Relaxed point defects in Cd2Ta2O7 (Fd-3m)

Each is one defect in a periodic cell, named by the atoms that it adds and removes. Nearby atoms may have rearranged, and its site needn't be the most stable one. Unless it was free, the lattice is the bulk crystal's, which may come from another functional.

One interstitial Ga atom (Cd16GaO56Ta16, charge +3), loosely relaxed in r2SCAN:
89
Lattice="0 10.3915 0 -10.3915 0 0 0 0 10.3915" pbc="T T T"
Ta -5.302 10.285 0.026
Ta -0.093 5.103 0.086
O -1.428 3.77 0.69
O -6.568 9.017 0.745
O -8.982 1.169 1.2
O -1.934 1.338 1.181
O -3.86 3.26 1.181
O -4.027 6.604 1.2
O -5.837 1.259 1.349
O -7.165 6.435 1.298
O -9.149 8.422 1.299
O -3.933 9.749 1.347
O -9.182 4.39 1.369
O -0.805 6.407 1.368
O -6.556 3.849 1.855
O -1.343 9.034 1.854
Ga -2.291 2.904 2.317
Ta -5.257 2.637 2.56
Ta -7.826 5.188 2.615
Cd -5.323 7.802 2.569
Ta -0.007 7.762 2.615
Cd -7.785 10.264 2.569
Ta -2.557 10.331 2.558
Cd -9.911 2.477 2.684
Cd -2.718 5.678 2.684
O -3.535 1.661 3.226
O -9.208 6.38 3.341
O -1.077 0.731 3.654
O -1.416 3.78 3.665
O -4.466 4.118 3.654
O -8.465 3.826 3.938
O -6.559 5.897 3.895
O -1.37 7.124 3.936
O -9.69 9.028 3.897
O -6.519 9.068 3.927
O -6.258 1.87 3.992
O -3.326 9.329 3.99
O -8.881 1.227 4.448
O -3.969 6.707 4.447
Ta -10.341 0.058 5.123
Ta -5.138 5.247 5.122
Ta -7.647 2.574 5.249
Cd -10.348 5.236 5.191
Cd -7.792 7.795 5.243
Ta -2.622 7.94 5.248
Cd -5.238 10.349 5.257
Cd -2.603 2.593 5.377
O -6.325 3.862 5.854
O -1.334 9.262 5.854
O -0.643 1.48 6.268
O -3.716 4.552 6.267
O -3.937 1.259 6.533
O -8.913 3.326 6.546
O -9.081 6.506 6.524
O -5.887 6.476 6.468
O -1.87 6.674 6.545
O -9.112 9.7 6.469
O -7.048 1.273 6.56
O -3.923 8.54 6.559
O -1.156 4.039 6.939
O -6.527 9.061 7.111
Ta -10.318 2.65 7.708
Ta -2.546 5.269 7.707
Cd -5.278 2.558 7.76
Cd -7.792 5.206 7.8
Ta -5.246 7.745 7.804
Cd -10.382 7.795 7.8
Ta -7.843 10.341 7.805
Cd -2.638 10.309 7.76
O -9.152 1.271 8.444
O -3.924 6.437 8.443
O -1.359 1.837 8.858
O -3.36 3.837 8.858
O -9.771 3.837 9.134
O -6.509 3.889 9.068
O -1.358 5.815 9.133
O -6.557 7.025 9.083
O -8.562 9.03 9.084
O -1.307 9.078 9.068
O -6.597 0.664 9.175
O -4.532 8.992 9.173
O -3.992 1.205 9.587
O -9.18 6.406 9.746
Ta -2.704 2.493 10.015
Cd -7.792 2.558 10.31
Cd -5.225 5.206 10.339
Cd -2.638 7.796 10.31
Cd -10.384 10.364 10.339
Ta -7.889 7.698 10.358

One interstitial Ga atom (Cd16GaO56Ta16, charge +1), loosely relaxed in r2SCAN:
89
Lattice="0 10.3915 0 -10.3915 0 0 0 0 10.3915" pbc="T T T"
Ta -5.299 0.027 0.045
O -1.117 3.656 0.396
O -6.61 9.141 0.734
O -1.948 1.048 1.032
O -8.834 1.069 1.078
O -8.901 4.391 1.103
O -4.012 6.607 1.235
O -7.106 6.535 1.316
O -9.198 8.411 1.294
O -5.777 1.356 1.408
O -0.697 6.24 1.357
O -4.036 9.661 1.376
O -3.444 3.3 1.526
O -6.197 4.004 1.829
O -1.439 8.811 1.818
Cd -9.841 2.39 2.456
Ta -7.729 5.155 2.538
Ta -2.566 10.247 2.506
Ta -5.052 2.668 2.649
Ta -0.02 7.652 2.618
Cd -5.284 7.846 2.575
Cd -7.746 10.248 2.58
Cd -2.828 5.576 2.712
Ga -1.811 2.857 2.784
O -9.211 6.21 3.246
O -3.406 1.557 3.301
O -1.058 0.354 3.628
O -8.239 3.626 3.636
O -6.6 5.917 3.938
O -1.392 7.104 3.925
O -9.623 8.83 3.946
O -6.505 9.052 3.947
O -6.167 1.847 4.033
O -4.565 4.002 3.973
O -3.363 9.206 3.964
O -1.837 4.198 4.154
O -8.877 1.102 4.407
O -4.023 6.627 4.542
Ta -10.336 10.347 5.121
Ta -7.689 2.531 5.162
Cd -0.166 5.245 5.212
Cd -7.849 7.771 5.215
Ta -2.644 7.88 5.249
Ta -5.277 5.285 5.263
Cd -5.224 10.344 5.252
Cd -2.822 2.722 5.53
O -6.587 3.956 5.913
O -1.293 9.117 5.91
O -0.69 1.364 6.217
O -9.181 3.259 6.227
O -9.171 6.461 6.468
O -1.973 6.539 6.525
O -9.071 9.62 6.473
O -3.995 1.249 6.602
O -7.096 1.338 6.575
O -4.014 4.559 6.59
O -5.986 6.58 6.553
O -3.906 8.561 6.572
O -1.392 3.928 7.073
O -6.481 9.175 7.139
Ta -0.012 2.635 7.621
Cd -5.272 2.586 7.841
Cd -7.857 5.199 7.758
Cd -0.031 7.762 7.777
Cd -2.619 10.339 7.784
Ta -7.87 10.387 7.803
Ta -2.644 5.261 7.857
Ta -5.238 7.858 7.852
O -9.222 1.285 8.402
O -3.909 6.572 8.549
O -1.445 1.835 8.794
O -9.646 3.93 8.852
O -6.515 3.946 9.044
O -1.293 5.9 9.098
O -6.494 7.134 9.149
O -8.561 9.089 9.095
O -1.306 9.064 9.056
O -6.636 0.725 9.185
O -3.376 3.957 9.165
O -4.514 9.153 9.158
O -9.092 6.472 9.633
O -4.068 1.383 9.671
Ta -2.579 2.5 10.205
Cd -7.76 2.591 10.261
Cd -5.234 5.246 10.342
Cd -2.641 7.818 10.34
Cd -10.375 10.329 10.325
Ta -10.359 5.11 10.358
Ta -7.868 7.778 10.382

One interstitial Ga atom (Cd16GaO56Ta16, charge +2, atomic moments summing to 0.7 μB), loosely relaxed in r2SCAN:
89
Lattice="0 10.3915 0 -10.3915 0 0 0 0 10.3915" pbc="T T T"
Ta -0.004 5.08 0.032
Ta -5.326 10.39 0.026
O -1.186 3.658 0.63
O -6.603 9.11 0.73
O -8.884 1.087 1.102
O -1.937 1.2 1.169
O -8.951 4.382 1.193
O -4.003 6.6 1.244
O -7.106 6.521 1.306
O -9.186 8.408 1.284
O -3.996 9.702 1.348
O -5.808 1.334 1.385
O -0.723 6.292 1.37
O -3.571 3.3 1.463
O -6.27 3.986 1.85
O -1.401 8.89 1.845
Cd -9.783 2.451 2.525
Ga -1.965 2.699 2.548
Ta -2.595 10.219 2.541
Ta -5.123 2.645 2.637
Ta -7.721 5.183 2.562
Ta -0.006 7.673 2.62
Cd -5.293 7.813 2.584
Cd -7.77 10.234 2.572
Cd -2.765 5.53 2.683
O -3.493 1.547 3.286
O -9.171 6.295 3.287
O -1.102 0.59 3.633
O -8.311 3.722 3.74
O -4.509 3.986 3.942
O -1.623 3.97 3.911
O -6.548 5.918 3.926
O -1.364 7.074 3.933
O -9.67 8.939 3.902
O -6.511 9.052 3.941
O -6.229 1.857 4.022
O -3.362 9.197 3.972
O -8.906 1.174 4.415
O -3.961 6.598 4.523
Ta -10.368 0.014 5.093
Ta -7.687 2.555 5.201
Cd -0.073 5.195 5.174
Ta -5.223 5.26 5.238
Cd -7.839 7.787 5.227
Ta -2.617 7.86 5.259
Cd -5.236 10.347 5.263
Cd -2.749 2.682 5.458
O -6.527 3.94 5.92
O -1.302 9.154 5.858
O -0.707 1.381 6.267
O -9.137 3.299 6.318
O -9.09 9.672 6.442
O -3.944 4.538 6.549
O -9.145 6.473 6.481
O -5.942 6.554 6.529
O -1.907 6.566 6.546
O -7.088 1.326 6.571
O -3.981 1.259 6.584
O -3.894 8.54 6.564
O -1.353 3.941 7.033
O -6.493 9.146 7.116
Ta -0.003 2.632 7.651
Cd -5.282 2.595 7.8
Cd -7.842 5.211 7.779
Ta -2.612 5.27 7.825
Ta -5.238 7.832 7.833
Cd -0.016 7.774 7.782
Cd -2.633 10.335 7.777
Ta -7.878 10.368 7.784
O -9.208 1.275 8.41
O -3.892 6.56 8.527
O -1.418 1.853 8.857
O -9.702 3.881 8.967
O -6.519 3.935 9.05
O -3.38 3.96 9.132
O -1.31 5.835 9.14
O -6.51 7.098 9.122
O -8.566 9.057 9.069
O -1.313 9.068 9.061
O -6.629 0.721 9.166
O -4.528 9.13 9.15
O -4.032 1.341 9.677
O -9.118 6.429 9.687
Ta -2.634 2.528 10.158
Cd -7.786 2.578 10.252
Cd -2.648 7.805 10.332
Cd -10.388 10.339 10.334
Cd -5.237 5.242 10.351
Ta -7.881 7.751 10.364
